Relaxed structures from a DFT study of N on C's site in B4C (Cm)

They can include metastable forms and reference structures, such as a clean host or a free molecule. Learned potentials proposed many of the starting structures, and made any amorphous part.

A periodic cell (B252C62N, charge +1), relaxed in r2SCAN:
315
Lattice="1.4589 0 13.2618 -10.6971 -8.391 -4.4211 10.6971 -8.391 4.4211" pbc="T T T"
B -10.692 -8.39 -4.413
B -8.308 -9.297 -3.067
B -8.307 -7.486 -3.067
B -5.382 -9.771 -2.15
B -5.383 -7.011 -2.149
B -4.5 -11.189 -1.629
B -8.882 -8.392 -1.636
B -4.5 -5.594 -1.629
B -6.297 -11.19 -1.525
B -6.297 -5.591 -1.525
C -5.27 -8.391 -1.309
B -6.61 -8.391 -0.862
B -2.213 -11.188 -0.848
B -2.213 -5.594 -0.848
C -3.553 -11.187 -0.34
N -7.906 -8.391 -0.35
C -3.553 -5.595 -0.34
C -2.644 -13.985 -0.025
B -0.003 -11.188 -0.001
B -4.375 -8.39 0.007
C -2.647 -8.392 -0.027
B -0.003 -5.593 -0.001
C -2.644 -2.799 -0.025
B 0.878 -15.344 0.53
B 0.87 -12.624 0.524
B -3.503 -12.548 0.522
B -7.884 -9.762 0.528
B -3.505 -9.83 0.524
B 0.871 -9.752 0.523
B -7.886 -7.019 0.529
B -3.503 -6.952 0.523
B 0.869 -7.03 0.523
B -3.504 -4.234 0.523
B 0.871 -4.158 0.523
B 0.876 -1.438 0.53
B -1.995 -14.885 1.346
B -1.995 -13.084 1.343
B 2.379 -12.088 1.343
B -6.369 -10.271 1.337
B 2.381 -10.288 1.342
B -1.997 -9.292 1.343
B -1.996 -7.49 1.343
B -6.37 -6.511 1.337
B 2.38 -6.495 1.343
B 2.38 -4.695 1.342
B -1.996 -3.699 1.343
B -1.994 -1.898 1.346
B -0.567 -15.873 1.441
B -0.574 -12.097 1.433
B -0.573 -10.28 1.432
B -4.944 -9.296 1.433
B -4.944 -7.486 1.433
B -0.574 -6.502 1.432
B -0.573 -4.684 1.433
B -0.568 -0.909 1.441
B 0.948 -15.353 2.282
B -3.432 -12.561 2.272
B 0.943 -12.607 2.271
B 5.322 -12.56 2.272
B -7.81 -9.752 2.273
B -3.433 -9.815 2.275
B 0.944 -9.765 2.272
B 5.319 -9.813 2.273
B -7.811 -7.029 2.274
B -3.431 -6.967 2.274
B 0.943 -7.017 2.273
B 5.32 -6.969 2.271
B -3.433 -4.22 2.273
B 0.944 -4.175 2.27
B 5.32 -4.222 2.273
B 0.947 -1.429 2.283
B -2.56 -13.984 2.789
B 1.819 -11.188 2.789
B -2.557 -8.391 2.791
B 6.194 -8.391 2.79
B 1.819 -5.595 2.789
B -2.56 -2.798 2.789
B 0.022 -11.187 2.904
B -4.353 -8.39 2.907
B 4.397 -8.39 2.903
B 0.022 -5.594 2.904
C 1.066 -13.984 3.099
C -3.302 -11.188 3.099
C 5.451 -11.188 3.098
C -7.684 -8.391 3.104
C 1.073 -8.391 3.098
C -3.303 -5.594 3.099
C 5.451 -5.594 3.098
C 1.066 -2.798 3.099
B -0.28 -13.973 3.575
B -4.643 -11.19 3.58
B 4.108 -11.181 3.572
B -9.026 -8.391 3.594
B -0.269 -8.391 3.575
B 8.484 -8.391 3.574
B -4.643 -5.592 3.58
B 4.107 -5.601 3.572
B -0.28 -2.809 3.575
C -1.615 -13.984 4.083
C -5.986 -11.184 4.075
C 2.768 -11.193 4.08
C -1.608 -8.391 4.08
C 7.145 -8.391 4.08
C -5.986 -5.598 4.075
C 2.768 -5.589 4.08
C -1.615 -2.798 4.083
B 1.933 -13.986 4.413
C 3.675 -13.997 4.383
B -2.432 -11.187 4.42
C -0.7 -11.189 4.395
B 6.32 -11.188 4.42
B -6.808 -8.39 4.425
C -5.076 -8.392 4.397
B 1.942 -8.39 4.418
C 3.675 -8.392 4.394
B -2.432 -5.594 4.42
C -0.7 -5.594 4.395
B 6.32 -5.593 4.42
B 1.933 -2.795 4.413
C 3.675 -2.786 4.383
B -1.563 -12.623 4.946
B 2.816 -12.552 4.94
B -5.937 -9.827 4.945
B -1.558 -9.752 4.943
B 2.815 -9.828 4.944
B 7.194 -9.752 4.943
B -5.935 -6.955 4.944
B -1.56 -7.03 4.944
B 2.816 -6.954 4.943
B 7.192 -7.031 4.944
B -1.561 -4.159 4.945
B 2.815 -4.23 4.941
B -0.06 -15.885 5.764
B 1.365 -14.907 5.847
B 1.371 -13.084 5.849
B 4.327 -13.095 5.756
B -0.053 -12.092 5.763
B -0.048 -10.289 5.763
B -4.425 -9.292 5.764
B 4.326 -9.292 5.763
B -4.425 -7.49 5.763
B 4.326 -7.491 5.762
B -0.049 -6.494 5.763
B -0.052 -4.691 5.763
B 1.37 -3.698 5.849
B 4.327 -3.687 5.756
B 1.365 -1.874 5.847
B -0.06 -0.897 5.765
B -3.005 -12.096 5.853
B 5.749 -12.101 5.85
B -3.002 -10.278 5.852
B 5.748 -10.28 5.852
B -7.38 -9.299 5.856
B 1.372 -9.3 5.852
B -7.379 -7.482 5.856
B 1.373 -7.481 5.852
B -3.003 -6.503 5.852
B 5.747 -6.502 5.852
B -3.005 -4.685 5.853
B 5.75 -4.681 5.85
B -1.489 -12.611 6.695
B 2.891 -12.572 6.687
B -5.862 -9.814 6.694
B -1.484 -9.765 6.692
B 2.888 -9.815 6.692
B 7.265 -9.765 6.693
B -5.861 -6.968 6.693
B -1.486 -7.016 6.693
B 2.89 -6.967 6.691
B 7.263 -7.016 6.694
B -1.487 -4.171 6.694
B 2.89 -4.21 6.689
B 3.766 -13.995 7.206
B -0.61 -11.189 7.211
B -4.985 -8.391 7.21
B 3.764 -8.391 7.21
B -0.61 -5.593 7.211
B 3.766 -2.787 7.205
B 1.966 -13.992 7.32
B -2.408 -11.186 7.323
B 6.341 -11.188 7.323
B -6.779 -8.39 7.327
B 1.967 -8.39 7.324
B 10.717 -8.391 7.339
B -2.408 -5.595 7.323
B 6.341 -5.593 7.323
B 1.966 -2.789 7.32
C -1.359 -13.986 7.521
C -5.733 -11.187 7.518
C 3.016 -11.197 7.513
C -1.356 -8.391 7.518
C 7.391 -8.391 7.52
C -5.733 -5.595 7.518
C 3.016 -5.585 7.512
C -1.359 -2.796 7.52
B 1.675 -11.184 7.998
B -2.699 -8.391 7.992
B 6.048 -8.391 7.996
B 1.675 -5.598 7.998
C 0.337 -11.188 8.503
C -4.038 -8.391 8.502
C 4.71 -8.391 8.502
C 0.337 -5.594 8.503
B -0.49 -13.985 8.843
C 1.244 -13.989 8.815
B -4.866 -11.188 8.838
C -3.132 -11.185 8.817
B 3.885 -11.191 8.838
C 5.619 -11.19 8.814
C -7.496 -8.392 8.828
B -0.489 -8.39 8.841
C 1.243 -8.392 8.816
B 8.258 -8.39 8.841
C 9.991 -8.391 8.821
B -4.865 -5.593 8.838
C -3.132 -5.598 8.817
B 3.885 -5.59 8.838
C 5.619 -5.593 8.814
B -0.49 -2.796 8.842
C 1.244 -2.795 8.815
B 0.383 -15.421 9.369
B -3.993 -12.624 9.365
B 4.758 -12.626 9.363
B 0.386 -12.549 9.365
B -3.991 -9.751 9.362
B 0.383 -9.827 9.366
B 4.759 -9.753 9.363
B 9.131 -9.829 9.367
B -3.992 -7.032 9.363
B 0.385 -6.955 9.365
B 4.757 -7.029 9.363
B 9.132 -6.952 9.366
B -3.992 -4.158 9.364
B 0.385 -4.233 9.366
B 4.76 -4.156 9.362
B 0.384 -1.361 9.368
B 1.895 -14.888 10.186
B 1.896 -13.086 10.184
B -2.482 -12.087 10.186
B 6.269 -12.091 10.183
B -2.48 -10.285 10.185
B 6.268 -10.29 10.183
B 1.893 -9.292 10.184
B 1.894 -7.491 10.184
B -2.481 -6.498 10.186
B 6.267 -6.493 10.183
B -2.481 -4.696 10.185
B 6.27 -4.692 10.183
B 1.895 -3.697 10.184
B 1.896 -1.895 10.186
B -1.06 -14.895 10.276
B -1.058 -13.076 10.276
B 3.316 -12.099 10.273
B -5.431 -10.283 10.275
B 3.315 -10.28 10.272
B -1.059 -9.298 10.274
B 7.689 -9.3 10.274
B -1.059 -7.483 10.275
B 7.69 -7.481 10.274
B -5.432 -6.498 10.275
B 3.314 -6.501 10.272
B 3.317 -4.682 10.273
B -1.059 -3.705 10.276
B -1.059 -1.886 10.276
B 0.459 -15.408 11.118
B 0.461 -12.563 11.114
B 4.833 -12.611 11.113
B 0.457 -9.813 11.115
B 4.833 -9.766 11.112
B 9.206 -9.814 11.117
B 0.458 -6.968 11.114
B 4.831 -7.016 11.113
B 9.207 -6.967 11.116
B 0.459 -4.219 11.115
B 4.834 -4.171 11.112
B 0.46 -1.373 11.117
B 1.335 -13.987 11.633
B 5.708 -11.189 11.63
B 1.333 -8.391 11.632
B 10.081 -8.391 11.634
B 5.708 -5.593 11.63
B 1.335 -2.796 11.633
B -0.462 -13.985 11.746
B 3.911 -11.188 11.743
B -0.464 -8.39 11.744
B 8.285 -8.39 11.746
B 3.911 -5.593 11.743
B -0.462 -2.796 11.746
C 0.588 -11.188 11.939
C 4.962 -8.391 11.937
C 0.588 -5.593 11.939
B 3.62 -13.979 12.41
B 7.995 -11.188 12.416
B 3.619 -8.391 12.415
B 7.995 -5.594 12.416
B 3.62 -2.804 12.41
C 2.285 -13.988 12.926
C 6.656 -11.19 12.922
C 2.281 -8.391 12.923
C 11.027 -8.391 12.926
C 6.656 -5.592 12.922
C 2.285 -2.794 12.926
C 3.189 -11.19 13.236
C 7.564 -8.392 13.237
C 3.189 -5.594 13.236
B 5.831 -8.391 13.26
B 6.704 -9.827 13.785
B 6.705 -6.955 13.785
B 8.214 -9.292 14.606
B 8.215 -7.491 14.605
B 5.261 -13.073 14.694
B 5.26 -9.299 14.694
B 5.261 -7.482 14.694
B 5.26 -3.708 14.693
C 11.291 -8.391 16.371

A periodic cell (B252C62N, charge -1), relaxed in r2SCAN:
315
Lattice="1.4589 0 13.2618 -10.6971 -8.391 -4.4211 10.6971 -8.391 4.4211" pbc="T T T"
B -8.34 -9.322 -3.14
B -8.305 -7.529 -3.051
B -5.463 -9.707 -2.073
B -5.412 -7.015 -2.093
B -8.901 -8.53 -1.657
B -4.53 -11.16 -1.617
B -4.493 -5.582 -1.631
B -6.32 -11.201 -1.51
B -6.265 -5.523 -1.505
C -5.482 -8.344 -1.211
B -2.229 -11.176 -0.842
B -2.216 -5.586 -0.841
N -8.004 -8.934 -0.612
B -6.905 -8.053 -0.519
C -3.566 -11.176 -0.334
C -3.551 -5.579 -0.33
C -2.636 -13.979 -0.029
B -4.464 -8.361 0
C -2.674 -8.383 -0.036
C -2.639 -2.79 -0.029
B -7.925 -9.885 0.433
B -7.573 -6.862 0.442
B 0.887 -15.363 0.538
B 0.881 -12.626 0.525
B -3.501 -12.539 0.526
B -3.531 -9.801 0.515
B 0.872 -9.753 0.52
B -3.498 -6.957 0.521
B 0.877 -7.039 0.515
B -3.502 -4.221 0.529
B 0.873 -4.172 0.512
B 0.847 -1.453 0.485
B -1.983 -14.883 1.34
B -1.987 -13.081 1.34
B 2.391 -12.077 1.343
B -6.388 -10.3 1.314
B 2.384 -10.279 1.341
B -2.003 -9.291 1.334
B -1.988 -7.5 1.336
B 2.385 -6.503 1.335
B 2.383 -4.706 1.335
B -1.988 -3.693 1.341
B -1.994 -1.893 1.332
B -0.565 -15.881 1.427
B -0.562 -12.1 1.432
B -0.574 -10.282 1.427
B -4.964 -9.287 1.435
B -0.568 -6.517 1.421
B -6.255 -6.372 1.404
B -0.572 -4.7 1.423
B -0.585 -0.921 1.408
B -4.91 -7.441 1.467
B -7.817 -9.773 2.228
B -7.722 -6.985 2.224
B 0.897 -1.478 2.216
B 0.962 -15.395 2.293
B -3.42 -12.56 2.274
B 0.958 -12.614 2.271
B 5.347 -12.539 2.261
B -3.438 -9.805 2.268
B 0.944 -9.765 2.269
B 5.333 -9.801 2.271
B -3.4 -6.964 2.274
B 0.947 -7.028 2.264
B 5.332 -6.958 2.27
B -3.42 -4.206 2.276
B 0.939 -4.199 2.258
B 5.322 -4.209 2.274
B -2.537 -13.982 2.788
B 1.825 -11.18 2.79
B -2.546 -8.393 2.787
B 6.207 -8.38 2.787
B 1.822 -5.611 2.782
B -2.542 -2.788 2.789
B 0.029 -11.19 2.902
B -4.341 -8.382 2.908
B 4.409 -8.382 2.902
B 0.022 -5.611 2.895
C -7.644 -8.374 3.044
C 1.12 -13.991 3.096
C -3.296 -11.184 3.097
C 5.464 -11.17 3.098
C 1.079 -8.395 3.099
C -3.293 -5.586 3.097
C 5.459 -5.587 3.1
C 1.062 -2.84 3.078
B -8.987 -8.38 3.528
B -0.222 -13.987 3.576
B -4.644 -11.179 3.557
B 4.117 -11.166 3.564
B -0.265 -8.394 3.573
B 8.49 -8.382 3.567
B -4.635 -5.589 3.575
B 4.113 -5.596 3.568
B -0.272 -2.812 3.564
C -1.573 -13.983 4.069
C -5.982 -11.185 4.067
C 2.781 -11.151 4.076
C -1.601 -8.395 4.081
C 7.154 -8.38 4.079
C -5.965 -5.574 4.103
C 2.774 -5.625 4.072
C -1.604 -2.799 4.086
B 2.027 -13.964 4.397
C 3.769 -13.814 4.426
B -2.426 -11.189 4.419
C -0.691 -11.188 4.395
B 6.329 -11.171 4.423
B -6.798 -8.389 4.394
C -5.063 -8.385 4.397
B 1.945 -8.389 4.423
C 3.685 -8.385 4.4
B -2.432 -5.593 4.423
C -0.7 -5.603 4.396
B 6.328 -5.588 4.421
B 1.918 -2.901 4.415
C 3.681 -2.893 4.405
B -1.545 -12.626 4.941
B -5.927 -9.824 4.934
B -1.552 -9.755 4.945
B 2.826 -9.811 4.946
B 7.203 -9.738 4.943
B -1.563 -7.036 4.945
B 2.822 -6.964 4.944
B 7.203 -7.023 4.944
B -5.93 -6.949 4.942
B -1.556 -4.162 4.947
B 2.847 -12.492 4.955
B 2.816 -4.288 4.955
B 0.013 -15.895 5.729
B -0.034 -0.92 5.746
B 1.482 -14.919 5.782
B 1.403 -13.083 5.838
B 4.361 -12.98 5.816
B -0.035 -12.095 5.762
B -0.041 -10.29 5.766
B -7.374 -9.298 5.832
B -4.421 -9.291 5.767
B 4.334 -9.281 5.771
B -7.376 -7.481 5.834
B -4.425 -7.491 5.768
B 4.331 -7.485 5.77
B -0.056 -6.505 5.768
B -0.054 -4.714 5.771
B 4.327 -3.724 5.762
B 1.366 -1.937 5.837
B -2.994 -12.097 5.852
B 5.772 -12.043 5.876
B -2.996 -10.281 5.853
B 5.767 -10.252 5.859
B 1.38 -9.297 5.857
B 1.375 -7.482 5.857
B -3.006 -6.503 5.854
B 5.76 -6.501 5.856
B -3.001 -4.684 5.857
B 5.758 -4.691 5.86
B 1.367 -3.75 5.861
B -1.478 -12.609 6.692
B 2.899 -12.527 6.707
B -5.861 -9.811 6.686
B -1.482 -9.766 6.695
B 2.895 -9.803 6.699
B 7.283 -9.75 6.694
B -5.863 -6.967 6.691
B -1.495 -7.024 6.697
B 2.892 -6.968 6.698
B 7.279 -7.011 6.694
B -1.485 -4.178 6.695
B 2.892 -4.24 6.7
B 3.794 -13.935 7.23
B -0.605 -11.189 7.21
B -4.991 -8.388 7.215
B 3.769 -8.385 7.216
B -0.617 -5.605 7.214
B 3.757 -2.797 7.196
B 1.999 -13.983 7.299
B -2.404 -11.183 7.331
B 6.364 -11.166 7.333
B -6.792 -8.391 7.307
B 1.969 -8.388 7.327
B 10.714 -8.42 7.306
B -2.412 -5.601 7.329
B 6.36 -5.593 7.327
B 1.97 -2.81 7.315
C -1.339 -13.987 7.51
C -5.729 -11.183 7.518
C 3.015 -11.16 7.542
C -1.375 -8.396 7.528
C 7.409 -8.382 7.522
C -5.73 -5.59 7.522
C 3.025 -5.604 7.535
C -1.349 -2.798 7.511
B 1.673 -11.173 8.012
B -2.717 -8.392 8.021
B 6.064 -8.386 7.994
B 1.678 -5.595 7.998
C 0.333 -11.184 8.505
C -4.058 -8.384 8.518
C 4.725 -8.386 8.502
C 0.337 -5.598 8.498
B -0.476 -13.979 8.835
C 1.26 -13.986 8.802
B -4.861 -11.18 8.848
C -3.132 -11.171 8.831
C 5.632 -11.175 8.824
C -7.517 -8.411 8.791
B -0.498 -8.391 8.847
C 1.24 -8.392 8.818
B 8.282 -8.387 8.84
C 10.01 -8.41 8.803
C -3.131 -5.597 8.825
B 3.901 -5.596 8.844
C 5.634 -5.591 8.817
B -0.481 -2.797 8.832
C 1.25 -2.801 8.806
B 3.897 -11.175 8.851
B -4.866 -5.592 8.854
B 0.4 -15.417 9.352
B -3.983 -12.613 9.368
B 4.775 -12.61 9.378
B 0.396 -12.547 9.362
B 0.373 -9.827 9.372
B 9.143 -9.83 9.364
B -4.017 -9.734 9.402
B 4.771 -9.742 9.372
B -4.004 -7.029 9.398
B 0.382 -6.955 9.366
B 4.778 -7.028 9.367
B 9.177 -6.957 9.353
B -3.981 -4.153 9.361
B 0.388 -4.235 9.356
B 4.768 -4.153 9.36
B 0.4 -1.36 9.351
B 1.905 -14.879 10.176
B 1.906 -13.08 10.183
B -2.483 -12.06 10.193
B 6.28 -12.077 10.193
B 6.281 -10.275 10.192
B -2.52 -10.246 10.228
B 1.889 -9.291 10.189
B 1.894 -7.49 10.187
B -2.495 -6.505 10.209
B 6.29 -6.489 10.186
B -2.471 -4.696 10.177
B 6.279 -4.688 10.183
B 1.899 -3.702 10.173
B 1.903 -1.901 10.172
B -1.047 -14.886 10.264
B -1.053 -13.064 10.271
B 3.328 -12.087 10.279
B -5.46 -10.29 10.278
B 3.323 -10.27 10.281
B -1.072 -9.292 10.286
B 7.709 -9.289 10.276
B -1.063 -7.48 10.279
B 7.726 -7.471 10.27
B -5.438 -6.489 10.3
B 3.329 -6.506 10.274
B 3.326 -4.687 10.271
B -1.052 -3.705 10.263
B -1.048 -1.884 10.262
B 0.467 -15.402 11.102
B 0.466 -12.56 11.113
B 4.843 -12.603 11.122
B 0.449 -9.811 11.119
B 4.841 -9.757 11.121
B 9.227 -9.811 11.11
B 0.455 -6.968 11.113
B 4.849 -7.013 11.114
B 9.259 -6.965 11.098
B 0.46 -4.221 11.104
B 4.841 -4.166 11.112
B 0.467 -1.373 11.1
B 1.345 -13.985 11.631
B 5.718 -11.179 11.637
B 1.328 -8.39 11.632
B 10.126 -8.392 11.612
B 5.722 -5.588 11.631
B 1.338 -2.804 11.614
B -0.455 -13.982 11.738
B 3.92 -11.182 11.749
B -0.473 -8.386 11.747
B 8.32 -8.382 11.739
B 3.922 -5.595 11.741
B -0.458 -2.794 11.734
C 0.578 -11.189 11.944
C 4.973 -8.382 11.945
C 0.584 -5.594 11.934
B 3.628 -13.995 12.429
B 8.007 -11.187 12.414
B 3.626 -8.391 12.414
B 8.014 -5.586 12.41
B 3.626 -2.799 12.416
C 2.29 -13.994 12.932
C 6.67 -11.179 12.922
C 2.285 -8.397 12.913
C 11.074 -8.39 12.907
C 6.677 -5.584 12.919
C 2.279 -2.817 12.9
C 3.195 -11.184 13.236
C 7.584 -8.381 13.232
C 3.195 -5.603 13.229
B 1.453 -0.003 13.246
B 1.459 -11.191 13.259
B 5.849 -8.383 13.259
B 1.458 -5.604 13.252
B 6.72 -9.82 13.783
B 6.72 -6.945 13.782
B 8.228 -9.283 14.601
B 8.228 -7.482 14.601
B 5.273 -13.057 14.696
B 5.273 -9.292 14.69
B 5.274 -7.478 14.689
B 5.262 -3.712 14.69
C 11.286 -8.386 16.341

A periodic cell (B252C62N, atomic moments summing to 0.6 μB), relaxed in r2SCAN:
315
Lattice="1.4589 0 13.2618 -10.6971 -8.391 -4.4211 10.6971 -8.391 4.4211" pbc="T T T"
B -8.307 -9.292 -3.064
B -8.308 -7.488 -3.064
B -5.402 -9.746 -2.126
B -5.403 -7.037 -2.126
B -4.51 -11.18 -1.628
B -8.871 -8.39 -1.628
B -4.51 -5.603 -1.628
B -6.305 -11.184 -1.528
B -6.305 -5.6 -1.528
C -5.335 -8.39 -1.277
B -2.217 -11.183 -0.848
B -2.217 -5.598 -0.849
B -6.533 -8.413 -0.394
C -3.554 -11.187 -0.34
N -7.983 -8.389 -0.341
C -3.554 -5.595 -0.341
C -2.646 -13.985 -0.026
B -0.003 -11.188 -0.001
B -4.35 -8.389 -0.024
C -2.629 -8.39 -0.026
B -0.003 -5.593 -0.002
C -2.645 -2.798 -0.026
B 0.875 -15.348 0.531
B 0.87 -12.625 0.523
B -3.505 -12.547 0.521
B -3.501 -9.825 0.524
B 0.873 -9.753 0.521
B -7.919 -9.725 0.524
B -7.918 -7.053 0.523
B -3.498 -6.955 0.524
B 0.872 -7.029 0.522
B -3.505 -4.236 0.521
B 0.871 -4.157 0.522
B 0.875 -1.433 0.531
B -1.997 -14.884 1.344
B -1.997 -13.083 1.342
B 2.381 -12.09 1.341
B 2.382 -10.29 1.341
B -6.38 -10.236 1.31
B -1.983 -9.289 1.347
B -1.982 -7.493 1.347
B -6.379 -6.54 1.313
B 2.381 -6.492 1.341
B 2.381 -4.692 1.34
B -1.997 -3.699 1.343
B -1.997 -1.898 1.344
B -0.574 -15.875 1.437
B -0.574 -12.096 1.432
B -0.569 -10.278 1.433
B -4.928 -9.294 1.43
B -4.927 -7.486 1.43
B -0.569 -6.503 1.432
B -0.573 -4.685 1.431
B -0.573 -0.907 1.437
B 0.943 -15.359 2.279
B -3.433 -12.56 2.271
B 0.942 -12.609 2.271
B 5.317 -12.566 2.271
B -7.825 -9.751 2.271
B -3.415 -9.812 2.275
B 0.948 -9.766 2.27
B 5.318 -9.814 2.271
B -7.824 -7.031 2.271
B -3.416 -6.97 2.274
B 0.947 -7.015 2.271
B 5.319 -6.968 2.27
B -3.434 -4.221 2.272
B 0.943 -4.172 2.269
B 5.317 -4.216 2.271
B 0.943 -1.423 2.28
B -2.562 -13.984 2.788
B 1.82 -11.189 2.787
B -2.544 -8.391 2.792
B 6.193 -8.391 2.788
B 1.82 -5.593 2.787
B -2.562 -2.799 2.788
B 0.023 -11.187 2.903
B -4.353 -8.391 2.899
B 4.396 -8.39 2.9
B 0.023 -5.594 2.902
C 1.061 -13.985 3.096
C -3.298 -11.189 3.1
C 5.449 -11.189 3.096
C -7.691 -8.391 3.108
C 1.074 -8.391 3.093
C -3.298 -5.593 3.099
C 5.449 -5.593 3.096
C 1.061 -2.796 3.096
B -0.283 -13.978 3.571
B -4.643 -11.181 3.567
B 4.106 -11.193 3.57
B -9.032 -8.392 3.592
B -0.271 -8.39 3.565
B 8.482 -8.391 3.576
B -4.643 -5.601 3.567
B 4.106 -5.589 3.57
B -0.283 -2.804 3.572
C -1.617 -13.984 4.082
C -5.985 -11.181 4.068
C 2.768 -11.196 4.079
C -1.603 -8.391 4.087
C 7.142 -8.391 4.08
C -5.985 -5.602 4.068
C 2.767 -5.586 4.079
C -1.618 -2.797 4.083
B 1.929 -13.996 4.413
C 3.665 -13.998 4.379
B -2.432 -11.187 4.422
C -0.7 -11.189 4.397
B 6.318 -11.189 4.418
B -6.81 -8.39 4.423
C -5.075 -8.392 4.394
B 1.94 -8.39 4.416
C 3.673 -8.392 4.392
B 10.696 -8.39 4.427
B -2.432 -5.594 4.421
C -0.699 -5.594 4.397
B 6.317 -5.592 4.418
B 1.927 -2.785 4.415
C 3.664 -2.789 4.378
B -1.564 -12.623 4.946
B 2.815 -12.56 4.937
B -5.936 -9.826 4.941
B -1.559 -9.752 4.946
B 2.813 -9.83 4.941
B 7.191 -9.753 4.942
B -5.935 -6.957 4.941
B -1.56 -7.03 4.947
B 2.814 -6.952 4.941
B 7.189 -7.029 4.943
B -1.563 -4.159 4.945
B 2.815 -4.222 4.938
B -0.066 -15.884 5.764
B 1.354 -14.902 5.85
B 1.368 -13.083 5.849
B 4.321 -13.101 5.75
B -0.053 -12.092 5.764
B 5.746 -12.105 5.846
B -0.05 -10.29 5.765
B -4.426 -9.292 5.763
B 1.37 -9.301 5.85
B 4.323 -9.292 5.76
B -4.426 -7.491 5.763
B 4.323 -7.49 5.76
B -0.051 -6.493 5.765
B -0.053 -4.691 5.764
B 5.745 -4.677 5.847
B 4.32 -3.68 5.753
B -0.066 -0.898 5.764
B -3.006 -12.095 5.854
B -3.004 -10.279 5.854
B 5.745 -10.282 5.85
B -7.38 -9.3 5.854
B -7.38 -7.482 5.855
B 1.37 -7.482 5.85
B -3.004 -6.503 5.853
B 5.744 -6.5 5.85
B -3.006 -4.687 5.853
B 1.367 -3.7 5.85
B 1.352 -1.881 5.85
B -1.491 -12.611 6.695
B 2.887 -12.575 6.684
B -5.863 -9.814 6.692
B -1.487 -9.766 6.695
B 2.887 -9.816 6.689
B 7.261 -9.767 6.691
B -5.862 -6.968 6.691
B -1.488 -7.016 6.696
B 2.888 -6.966 6.689
B 7.261 -7.015 6.692
B -1.49 -4.171 6.694
B 2.885 -4.208 6.685
B 3.766 -14.002 7.195
B -0.612 -11.19 7.212
B -4.987 -8.392 7.209
B 3.762 -8.391 7.207
B -0.613 -5.592 7.212
B 3.766 -2.782 7.195
B 1.966 -13.993 7.32
B -2.411 -11.186 7.327
B 6.338 -11.19 7.32
B -6.782 -8.391 7.326
B 1.965 -8.391 7.321
B 10.717 -8.391 7.331
B -2.412 -5.595 7.327
B 6.339 -5.591 7.32
B 1.968 -2.787 7.321
C -1.361 -13.986 7.521
C -5.734 -11.187 7.518
C 3.017 -11.198 7.509
C -1.362 -8.391 7.52
C 7.388 -8.391 7.517
C -5.734 -5.595 7.518
C 3.017 -5.585 7.51
C -1.362 -2.797 7.521
B 1.674 -11.189 7.991
B -2.704 -8.391 8.002
B 6.045 -8.391 7.993
B 1.674 -5.592 7.989
C 0.337 -11.188 8.502
C -4.044 -8.391 8.502
C 4.708 -8.391 8.5
C 0.337 -5.594 8.501
B -0.491 -13.985 8.842
C 1.243 -13.989 8.815
B -4.865 -11.183 8.843
C -3.133 -11.18 8.821
B 3.885 -11.193 8.835
C 5.618 -11.192 8.812
C -7.502 -8.39 8.826
B -0.49 -8.391 8.841
C 1.244 -8.392 8.815
B 8.255 -8.39 8.84
C 9.988 -8.391 8.818
B -4.866 -5.599 8.842
C -3.133 -5.602 8.821
B 3.885 -5.588 8.835
C 5.618 -5.591 8.812
B -0.492 -2.796 8.842
C 1.243 -2.794 8.815
B 0.38 -15.422 9.368
B -3.992 -12.619 9.364
B 4.758 -12.629 9.358
B 0.385 -12.55 9.364
B 0.382 -9.827 9.365
B 4.757 -9.755 9.36
B 9.127 -9.828 9.365
B -3.996 -9.744 9.376
B -3.996 -7.038 9.376
B 0.383 -6.955 9.364
B 4.756 -7.027 9.361
B 9.128 -6.953 9.365
B -3.992 -4.163 9.363
B 0.383 -4.233 9.364
B 4.759 -4.152 9.358
B 0.381 -1.361 9.367
B 1.893 -14.888 10.185
B 1.894 -13.087 10.183
B -2.485 -12.079 10.187
B 6.268 -12.092 10.181
B -2.493 -10.274 10.199
B 6.266 -10.29 10.181
B 1.894 -9.292 10.182
B 1.894 -7.49 10.182
B -2.493 -6.508 10.199
B 6.265 -6.492 10.181
B -2.485 -4.703 10.187
B 6.268 -4.691 10.181
B 1.893 -3.696 10.183
B 1.894 -1.894 10.184
B -1.062 -14.893 10.276
B -1.061 -13.073 10.275
B 3.315 -12.101 10.269
B -5.436 -10.28 10.279
B 3.314 -10.283 10.268
B -1.061 -9.299 10.275
B 7.685 -9.301 10.272
B -1.061 -7.484 10.276
B 7.685 -7.481 10.273
B -5.436 -6.503 10.278
B 3.313 -6.499 10.268
B 3.316 -4.68 10.27
B -1.062 -3.709 10.275
B -1.062 -1.889 10.276
B 0.456 -15.408 11.117
B 0.459 -12.562 11.114
B 4.832 -12.614 11.111
B 0.458 -9.813 11.113
B 4.831 -9.768 11.109
B 9.2 -9.814 11.115
B 0.459 -6.969 11.112
B 4.83 -7.014 11.11
B 9.201 -6.968 11.115
B 0.458 -4.22 11.114
B 4.833 -4.168 11.11
B 0.457 -1.374 11.116
B 1.334 -13.987 11.632
B 5.706 -11.191 11.628
B 1.336 -8.391 11.628
B 10.075 -8.391 11.633
B 5.707 -5.592 11.628
B 1.334 -2.796 11.632
B -0.464 -13.984 11.745
B 3.91 -11.19 11.74
B -0.459 -8.391 11.745
B 8.28 -8.391 11.744
B 3.91 -5.591 11.74
B -0.464 -2.797 11.745
C 0.586 -11.188 11.939
C 4.961 -8.391 11.934
C 0.587 -5.594 11.939
B 3.622 -13.986 12.418
B 7.992 -11.194 12.419
B 3.619 -8.391 12.413
B 7.993 -5.589 12.418
B 3.622 -2.796 12.418
C 2.283 -13.988 12.925
C 6.653 -11.191 12.921
C 2.283 -8.391 12.921
C 11.021 -8.391 12.925
C 6.654 -5.591 12.921
C 2.283 -2.793 12.926
C 3.189 -11.191 13.234
C 7.562 -8.392 13.235
C 3.189 -5.593 13.234
B 5.83 -8.39 13.258
B 6.702 -9.828 13.783
B 6.704 -6.954 13.782
B 8.213 -9.292 14.604
B 8.213 -7.49 14.603
B 5.261 -13.077 14.69
B 5.26 -9.3 14.691
B 5.261 -7.481 14.692
B 5.261 -3.706 14.689
C 11.285 -8.391 16.366
